Relaxed structures: Pnma CaZrO3(010) on Pnnm FeP2(101)

1 cell of CaZrO3(010) on 1 of FeP2(101), with [001] along [10-1]; the film is strained by +0.8% and −2.5% in the plane and +0.7% along its normal. The learned potential PET-MAD placed the film on the substrate, for up to three pairs of terminations. DFT then relaxed up to 6 Å on each side of the interface, with the rest of the substrate held and the rest of the film rigid, and the same atoms of each slab alone.

The strained slab of Pnma CaZrO3(010) alone (10 Ca, 30 O and 10 Zr atoms), relaxed in r2SCAN+rVV10:
50
Lattice="5.6158 0 0 0 5.6211 0 0 0 32" pbc="T T F"
O 3.4 0.256 6.781
O 2.698 3.066 6.78
Zr 1.772 1.298 7.23
Zr 4.325 4.108 7.23
O 0.05 2.576 7.588
O 0.433 5.387 7.588
Ca 4.598 1.077 9.021
Ca 1.5 3.887 9.021
O 2.274 1.516 9.148
O 3.823 4.326 9.148
O 5.574 2.429 10.673
O 0.523 5.24 10.673
Zr 1.643 1.314 11.168
Zr 4.453 4.125 11.168
O 3.314 0.159 11.653
O 2.783 2.969 11.653
O 1.05 1.076 13.16
Ca 4.387 1.569 13.16
O 5.046 3.887 13.161
Ca 1.71 4.38 13.161
O 3.342 0.196 14.713
O 2.75 3.008 14.716
Zr 1.643 1.312 15.173
Zr 4.451 4.123 15.173
O 5.559 2.426 15.63
O 0.534 5.238 15.632
Ca 4.517 1.054 17.186
O 2.236 1.546 17.186
Ca 1.576 3.865 17.185
O 3.858 4.358 17.186
O 5.563 2.428 18.738
O 0.536 5.238 18.74
Zr 1.644 1.311 19.198
Zr 4.452 4.122 19.198
O 3.345 0.197 19.658
O 2.753 3.007 19.659
O 1.057 1.082 21.192
Ca 4.413 1.572 21.199
O 5.04 3.893 21.192
Ca 1.684 4.383 21.198
O 3.408 0.279 22.846
O 2.687 3.091 22.847
Zr 1.615 1.305 23.24
Zr 4.482 4.116 23.239
O 5.472 2.349 23.619
O 0.623 5.16 23.62
Ca 4.272 1.024 25.034
Ca 1.827 3.836 25.034
O 2.135 1.584 25.205
O 3.962 4.396 25.205

The interface (10 Ca, 20 Fe, 30 O, 40 P and 10 Zr atoms), relaxed in r2SCAN+rVV10:
110
Lattice="5.6158 0 0 0 5.6211 0 0 0 56" pbc="T T F"
P 5.399 3.595 6.897
P 2.589 4.847 6.895
Fe 3.391 2.865 7.242
Fe 0.584 5.574 7.239
P 4.145 0.76 7.379
P 1.336 2.056 7.38
P 4.111 3.536 9.137
P 1.305 4.899 9.134
Fe 4.841 0.008 9.544
Fe 2.03 2.805 9.543
P 2.793 0.748 9.923
P 5.598 2.064 9.924
P 2.808 3.545 11.482
P 0 4.886 11.482
Fe 3.544 0 11.887
Fe 0.736 2.811 11.887
P 1.471 0.735 12.293
P 4.279 2.076 12.293
P 1.499 3.545 13.856
P 4.307 4.886 13.856
Fe 2.235 0 14.261
Fe 5.043 2.811 14.261
P 0.163 0.735 14.667
P 2.971 2.076 14.667
P 0.191 3.545 16.23
P 2.999 4.886 16.23
Fe 0.927 0 16.635
Fe 3.735 2.811 16.635
P 4.47 0.735 17.041
P 1.662 2.076 17.041
P 4.498 3.545 18.604
P 1.69 4.886 18.604
Fe 5.234 0 19.009
Fe 2.426 2.811 19.009
P 3.162 0.735 19.415
P 0.354 2.076 19.415
P 3.19 3.545 20.978
P 0.382 4.886 20.978
Fe 3.925 0 21.383
Fe 1.117 2.811 21.383
P 1.853 0.735 21.789
P 4.661 2.076 21.789
P 1.881 3.545 23.352
P 4.689 4.886 23.352
Fe 2.617 0 23.757
Fe 5.425 2.811 23.757
P 0.547 0.734 24.154
P 3.363 2.08 24.18
P 0.57 3.566 25.712
P 3.383 4.897 25.73
Fe 1.285 5.619 26.128
Fe 4.166 2.833 26.151
P 2.038 2.091 26.472
P 4.868 0.758 26.569
P 1.988 4.821 28.125
P 4.81 3.554 28.271
Fe 2.772 2.741 28.36
Fe 5.561 0.026 28.609
P 3.479 0.766 28.609
P 0.842 2.063 29.039
O 0.974 2.399 30.752
O 5.211 5.278 30.831
Ca 1.745 4.674 30.87
Ca 4.403 1.884 30.954
O 2.82 0.534 32.286
O 3.31 3.353 32.302
Zr 4.542 4.99 32.71
Zr 1.667 2.158 32.807
O 0.598 3.887 33.233
O 5.574 1.107 33.279
O 2.283 1.949 34.775
Ca 4.552 2.461 34.821
O 3.911 4.763 34.788
Ca 1.648 5.234 34.803
O 5.605 1.062 36.336
O 0.581 3.871 36.333
Zr 1.69 2.176 36.792
Zr 4.498 4.986 36.793
O 2.799 0.48 37.25
O 3.389 3.291 37.252
Ca 4.431 1.918 38.805
O 1.097 2.412 38.806
Ca 1.757 4.729 38.806
O 5.092 5.221 38.805
O 2.803 0.482 40.358
O 3.391 3.291 40.36
Zr 1.691 2.176 40.818
Zr 4.499 4.985 40.818
O 5.608 1.06 41.279
O 0.584 3.872 41.278
O 2.285 1.941 42.831
Ca 4.565 2.433 42.831
O 3.905 4.75 42.831
Ca 1.627 5.243 42.831
O 5.605 1.062 44.387
O 0.581 3.871 44.385
Zr 1.694 2.185 44.83
Zr 4.495 4.994 44.831
O 2.802 0.484 45.318
O 3.386 3.294 45.318
O 1.069 2.393 46.847
O 5.121 5.202 46.847
Ca 4.367 1.942 46.962
Ca 1.822 4.753 46.963
O 2.893 0.623 48.412
O 3.3 3.433 48.412
Zr 1.567 2.163 48.767
Zr 4.625 4.974 48.768
O 5.545 1.129 49.202
O 0.647 3.941 49.2

The strained slab of Pnma CaZrO3(010) alone (10 Ca, 30 O and 10 Zr atoms), relaxed in r2SCAN+rVV10:
50
Lattice="5.6158 0 0 0 5.6211 0 0 0 32" pbc="T T F"
O 1.238 2.456 6.794
O 5.044 5.267 6.794
Ca 4.718 1.888 6.961
Ca 1.563 4.699 6.962
O 2.761 0.412 8.367
O 3.521 3.223 8.367
Zr 1.766 2.176 8.756
Zr 4.516 4.986 8.756
O 5.593 1.147 9.157
O 0.689 3.958 9.156
O 2.324 1.963 10.796
Ca 4.595 2.451 10.797
O 3.957 4.773 10.796
Ca 1.687 5.262 10.797
O 0.035 1.074 12.342
O 0.627 3.883 12.34
Zr 1.736 2.188 12.799
Zr 4.545 4.998 12.799
O 2.845 0.492 13.256
O 3.435 3.303 13.258
Ca 4.477 1.93 14.812
O 1.144 2.423 14.812
Ca 1.803 4.741 14.812
O 5.138 5.233 14.812
O 2.849 0.494 16.364
O 3.437 3.303 16.366
Zr 1.737 2.188 16.825
Zr 4.545 4.997 16.825
O 0.038 1.072 17.285
O 0.63 3.884 17.284
O 2.331 1.952 18.838
Ca 4.611 2.445 18.838
O 3.952 4.762 18.838
Ca 1.673 5.255 18.838
O 0.035 1.074 20.393
O 0.627 3.883 20.391
Zr 1.74 2.196 20.837
Zr 4.541 5.006 20.838
O 2.848 0.496 21.324
O 3.432 3.306 21.325
O 1.115 2.405 22.854
O 5.167 5.214 22.854
Ca 4.413 1.954 22.968
Ca 1.868 4.765 22.969
O 2.939 0.634 24.419
O 3.346 3.445 24.419
Zr 1.613 2.175 24.773
Zr 4.671 4.986 24.774
O 5.591 1.141 25.208
O 0.694 3.952 25.206
